Relaxed point defects in GeS2 (P21/c)

Each is one defect in a periodic cell, named by the atoms that it adds and removes. Nearby atoms may have rearranged, and its site needn't be the most stable one. Unless it was free, the lattice is the bulk crystal's, which may come from another functional.

Fe in place of one Ge atom (FeGe31S64, charge -4, atomic moments summing to 3.6 μB), loosely relaxed in r2SCAN+rVV10:
96
Lattice="6.5523 0 11.4484 6.886 0 -11.4385 0 16.1224 0" pbc="T T T"
Ge 5.745 4.947 -9.046
Ge 5.748 10.522 -8.924
S 7.949 10.965 -8.91
S 5.708 2.862 -8.261
Ge 7.979 13.094 -8.262
Ge 7.922 2.582 -8.208
S 5.564 6.303 -7.277
S 9.007 4.235 -7.202
S 8.307 0.656 -7.104
S 4.807 9.792 -7.036
S 6.296 13.496 -6.856
S 10.73 2.53 -4.708
S 4 2.634 -4.685
S 7.363 2.542 -4.642
S 8.636 6.248 -4.462
S 8.017 9.831 -4.266
S 5.284 15.482 -4.336
S 4.649 11.906 -4.144
Ge 2.348 8.057 -3.407
S 4.561 8.413 -3.387
S 11.275 8.498 -3.351
Ge 2.305 2.467 -3.282
Ge 5.739 3.039 -3.325
Ge 9.063 8.058 -3.302
Fe 9.061 2.24 -3.19
S 7.891 13.265 -3.154
Ge 5.689 13.64 -3.164
S 5.702 5.119 -2.51
Ge 4.587 10.44 -2.482
Ge 7.937 11.145 -2.488
Ge 4.435 0.062 -2.366
S 2.236 0.413 -2.364
Ge 7.921 5.487 -2.431
Ge 11.276 10.515 -2.446
Ge 11.193 0.062 -2.202
S 9.065 0.258 -1.982
S 9.16 3.906 -1.664
S 2.337 3.973 -1.646
S 5.514 1.76 -1.454
S 12.457 1.775 -1.469
S 1.472 7.439 -1.459
S 8.237 7.462 -1.332
S 4.811 14.286 -1.216
S 6.264 10.717 -1.063
S 2.863 10.759 -1.111
S 11.911 14.332 -1.09
S 9.576 10.795 -1.027
S 7.247 5.009 0.772
S 10.802 5.361 0.847
S 8.297 1.756 1.117
S 0.648 5.245 1.103
S 1.883 1.918 1.234
S 11.984 8.703 1.282
S 4.112 5.503 1.366
S 7.857 14.249 1.449
S 1.192 14.425 1.407
S 4.526 12.216 1.632
S 11.189 12.221 1.58
S 5.158 8.56 1.798
Ge 8.904 5.454 2.046
S 11.075 15.726 2.221
S 4.456 15.752 2.305
Ge 8.849 16.104 2.297
Ge 2.261 0.057 2.363
Ge 2.303 5.708 2.557
Ge 5.487 10.511 2.763
S 7.712 10.858 2.784
Ge 5.878 5.402 2.998
S 8.827 7.547 2.981
Ge 7.615 2.521 3.152
S 1.861 7.815 3.217
Ge 10.988 7.945 3.165
Ge 4.458 13.739 3.242
Ge 11.138 13.738 3.198
Ge 7.788 13.016 3.287
S 5.542 3.051 3.471
S 9.067 4.104 3.833
Ge 4.012 8.12 3.766
S 8.137 0.62 4.298
S 2.724 13.505 4.629
S 4.437 10.14 4.684
S 9.484 13.448 4.663
S 6.128 13.524 4.688
S 4.578 6.485 5.011
S 7.211 2.82 6.766
S 8.498 6.233 6.854
S 7.86 9.818 7.097
S 5.099 15.552 7.188
S 4.405 12.055 7.404
Ge 5.41 3.03 8.107
S 7.803 13.242 8.092
Ge 5.612 13.719 8.311
Ge 7.632 5.544 8.832
S 5.46 5.157 8.877
Ge 7.799 11.164 8.861
S 6.148 10.809 10.322

Fe in place of one Ge atom (FeGe31S64, charge -3, atomic moments summing to 4.3 μB), loosely relaxed in r2SCAN+rVV10:
96
Lattice="6.5523 0 11.4484 6.886 0 -11.4385 0 16.1224 0" pbc="T T T"
S 7.349 5.291 -10.309
S 7.988 10.896 -8.991
Ge 5.668 4.95 -8.877
Ge 5.787 10.512 -8.929
Ge 7.881 2.443 -8.217
Ge 8.011 12.984 -8.235
S 5.683 2.845 -8.149
S 9.021 4.115 -7.264
S 8.28 0.563 -7.08
S 5.63 6.291 -7.104
S 4.985 9.887 -6.928
S 6.322 13.348 -6.829
S 4 2.764 -4.661
S 7.316 2.732 -4.578
S 10.74 2.692 -4.526
S 8.727 6.159 -4.482
S 7.949 9.725 -4.448
S 5.2 15.552 -4.408
S 4.474 12.047 -4.091
Ge 9.047 8.16 -3.453
S 4.54 8.526 -3.45
S 7.926 13.35 -3.473
S 11.269 8.484 -3.414
Ge 2.235 2.461 -3.337
Ge 2.363 8.15 -3.349
Ge 5.807 13.674 -3.275
Ge 9.019 2.428 -3.173
Ge 5.619 3.136 -3.188
Fe 7.923 11.199 -2.66
S 5.655 5.232 -2.469
Ge 7.875 5.614 -2.512
Ge 4.457 0.041 -2.407
Ge 11.188 10.492 -2.417
Ge 4.618 10.554 -2.435
S 8.926 0.376 -2.315
S 2.263 0.451 -2.341
Ge 11.131 0.006 -2.24
S 2.131 3.919 -1.651
S 8.911 3.896 -1.511
S 5.54 1.769 -1.443
S 1.553 7.497 -1.354
S 8.254 7.497 -1.416
S 4.977 14.345 -1.262
S 12.116 1.688 -1.202
S 11.55 14.22 -1.166
S 2.827 10.717 -1.09
S 9.522 10.747 -1.09
S 6.285 10.787 -1.105
S 3.877 5.289 1.107
S 7.175 5.346 1.127
S 10.6 5.352 1.109
S 1.801 1.796 1.231
S 8.551 1.825 1.279
S 5.181 8.639 1.31
S 11.953 8.618 1.401
S 1.173 14.33 1.425
S 7.861 14.387 1.382
S 4.519 12.241 1.506
S 11.185 12.162 1.552
S 11.196 15.676 2.261
Ge 5.623 10.522 2.422
S 7.823 10.907 2.4
S 4.438 15.703 2.351
Ge 2.238 16.057 2.377
Ge 8.983 16.065 2.413
Ge 2.172 5.584 2.51
Ge 8.885 5.622 2.512
Ge 5.52 4.938 2.567
Ge 7.835 13.012 3.122
Ge 4.461 13.642 3.22
Ge 11.204 13.655 3.191
Ge 7.766 2.471 3.28
S 5.552 2.846 3.313
Ge 4.376 8.025 3.316
S 2.174 7.627 3.392
S 8.908 7.669 3.406
Ge 11.111 8.023 3.388
S 8.824 4.204 4.213
S 5.45 6.315 4.312
S 8.228 0.642 4.448
S 4.811 9.899 4.431
S 2.767 13.367 4.643
S 6.181 13.376 4.588
S 9.469 13.426 4.576
S 7.116 2.646 6.705
S 8.396 6.303 6.949
S 7.766 9.836 7.17
S 5.135 15.544 7.21
S 4.486 11.941 7.305
S 7.746 13.3 8.259
Ge 5.53 13.626 8.291
Ge 5.53 3.094 8.405
Ge 7.557 5.666 8.933
Ge 7.75 11.179 8.949
S 5.379 5.317 9.036
S 6.083 10.801 10.349

Fe in place of one Ge atom (FeGe31S64, charge -1, atomic moments summing to 4.4 μB), loosely relaxed in r2SCAN+rVV10:
96
Lattice="6.5523 0 11.4484 6.886 0 -11.4385 0 16.1224 0" pbc="T T T"
S 7.344 5.328 -10.295
S 7.97 10.908 -9.006
Ge 5.673 4.958 -8.86
Ge 5.771 10.521 -8.918
Ge 7.991 13.002 -8.264
Ge 7.886 2.459 -8.229
S 5.688 2.853 -8.141
S 9.031 4.129 -7.273
S 8.296 0.576 -7.1
S 5.635 6.3 -7.09
S 4.975 9.895 -6.917
S 6.312 13.38 -6.843
S 3.953 2.717 -4.599
S 7.283 2.703 -4.589
S 10.688 2.697 -4.59
S 8.672 6.212 -4.498
S 7.978 9.81 -4.362
S 5.221 15.546 -4.364
S 4.484 12.029 -4.119
Ge 2.366 8.125 -3.378
Ge 9.033 8.148 -3.406
S 4.558 8.487 -3.445
S 11.254 8.473 -3.403
S 7.906 13.286 -3.408
Ge 2.264 2.432 -3.178
Ge 8.976 2.425 -3.188
Ge 5.609 3.108 -3.167
Ge 5.763 13.66 -3.246
Fe 7.938 11.192 -2.573
S 5.637 5.21 -2.459
Ge 7.844 5.605 -2.524
Ge 4.587 10.522 -2.487
Ge 11.236 10.501 -2.469
Ge 4.481 0.025 -2.351
Ge 11.193 0.027 -2.33
S 8.99 0.386 -2.288
S 2.276 0.415 -2.235
S 2.228 3.938 -1.554
S 8.946 3.91 -1.546
S 5.575 1.755 -1.408
S 12.268 1.757 -1.369
S 1.523 7.483 -1.393
S 8.225 7.478 -1.399
S 4.979 14.308 -1.224
S 11.632 14.291 -1.194
S 2.833 10.709 -1.11
S 6.256 10.807 -1.119
S 9.564 10.767 -1.091
S 3.874 5.346 1.119
S 7.183 5.341 1.144
S 10.592 5.358 1.137
S 1.798 1.817 1.216
S 8.534 1.826 1.22
S 5.181 8.636 1.361
S 11.919 8.63 1.415
S 1.146 14.354 1.406
S 7.87 14.373 1.381
S 4.475 12.214 1.528
S 11.177 12.184 1.565
S 4.438 15.711 2.302
S 11.166 15.708 2.299
Ge 8.965 16.074 2.347
S 7.811 10.911 2.39
Ge 2.238 16.071 2.35
Ge 2.167 5.62 2.524
Ge 8.881 5.625 2.536
Ge 5.609 10.526 2.467
Ge 5.51 4.96 2.571
Ge 7.827 13.005 3.135
Ge 7.723 2.461 3.21
Ge 4.444 13.665 3.198
Ge 11.171 13.668 3.209
S 5.525 2.855 3.294
S 2.172 7.65 3.438
Ge 4.373 8.029 3.363
Ge 11.099 8.023 3.409
S 8.895 7.651 3.463
S 8.858 4.131 4.175
S 8.134 0.577 4.337
S 5.466 6.316 4.33
S 4.816 9.905 4.474
S 2.747 13.394 4.615
S 6.157 13.375 4.571
S 9.449 13.411 4.598
S 7.109 2.704 6.883
S 8.467 6.249 6.938
S 7.788 9.814 7.122
S 5.154 15.534 7.13
S 4.453 11.973 7.292
S 7.768 13.272 8.187
Ge 5.432 3.102 8.302
Ge 5.567 13.64 8.256
Ge 7.652 5.611 8.92
Ge 7.769 11.16 8.898
S 5.452 5.212 9
S 6.092 10.81 10.318

Fe in place of one Ge atom (FeGe31S64, charge +1, atomic moments summing to 2.8 μB), loosely relaxed in r2SCAN+rVV10:
96
Lattice="6.5523 0 11.4484 6.886 0 -11.4385 0 16.1224 0" pbc="T T T"
S 7.346 5.324 -10.289
S 7.99 10.936 -9.079
Ge 5.68 4.936 -8.853
Ge 5.8 10.521 -8.936
Ge 8.007 13.035 -8.332
Ge 7.909 2.476 -8.203
S 5.703 2.836 -8.127
S 9.015 4.175 -7.234
S 8.344 0.586 -7.097
S 5.644 6.289 -7.086
S 5.045 9.884 -6.92
S 6.323 13.383 -6.907
S 3.966 2.668 -4.621
S 10.688 2.734 -4.583
S 7.299 2.765 -4.606
S 7.908 9.521 -4.291
S 5.359 15.525 -4.321
S 8.848 6.473 -4.159
S 4.629 11.966 -4.14
S 11.243 8.442 -3.689
Ge 2.304 8.105 -3.367
S 4.509 8.465 -3.395
S 7.971 13.184 -3.305
Ge 2.277 2.427 -3.182
Ge 8.972 2.438 -3.203
Ge 5.606 3.092 -3.198
Ge 5.76 13.651 -3.184
Fe 9.152 8.241 -2.988
Ge 11.402 10.444 -2.753
Ge 7.839 11.07 -2.693
S 5.591 5.234 -2.541
Ge 4.528 10.493 -2.482
Ge 7.767 5.588 -2.353
Ge 4.523 0.04 -2.333
Ge 11.173 0.044 -2.322
S 2.32 0.398 -2.25
S 8.966 0.406 -2.285
S 2.276 3.943 -1.563
S 8.953 3.908 -1.516
S 9.533 10.182 -1.454
S 5.603 1.782 -1.407
S 12.249 1.758 -1.353
S 1.473 7.486 -1.382
S 8.109 7.436 -1.192
S 4.992 14.303 -1.189
S 11.602 14.278 -1.214
S 6.281 10.747 -1.136
S 2.829 10.806 -1.081
S 3.873 5.359 1.149
S 8.509 1.832 1.222
S 1.839 1.873 1.238
S 7.174 5.324 1.194
S 10.587 5.343 1.159
S 5.209 8.641 1.42
S 11.934 8.622 1.411
S 1.165 14.408 1.363
S 7.875 14.361 1.392
S 11.151 12.145 1.542
S 4.495 12.187 1.558
S 11.167 15.704 2.24
S 4.47 15.726 2.26
Ge 2.27 16.107 2.337
Ge 8.967 16.082 2.339
Ge 2.155 5.637 2.539
Ge 5.629 10.527 2.542
S 7.826 10.908 2.458
Ge 5.488 4.946 2.616
Ge 8.887 5.62 2.571
Ge 7.717 2.456 3.224
Ge 7.842 13.019 3.162
Ge 4.474 13.698 3.182
Ge 11.167 13.673 3.158
S 5.517 2.842 3.331
S 2.158 7.674 3.445
Ge 4.362 8.026 3.405
Ge 11.12 8.013 3.41
S 8.914 7.661 3.471
S 8.86 4.12 4.199
S 8.159 0.572 4.339
S 5.443 6.31 4.371
S 4.804 9.898 4.529
S 2.747 13.433 4.566
S 6.165 13.409 4.582
S 9.486 13.427 4.598
S 7.113 2.7 6.894
S 8.428 6.249 6.936
S 7.815 9.851 7.119
S 5.124 15.57 7.121
S 4.372 12.059 7.214
S 7.745 13.295 8.152
Ge 5.551 13.689 8.235
Ge 5.44 3.099 8.314
Ge 7.65 5.594 8.935
Ge 7.779 11.2 8.885
S 5.455 5.203 9.038
S 6.037 10.776 10.24
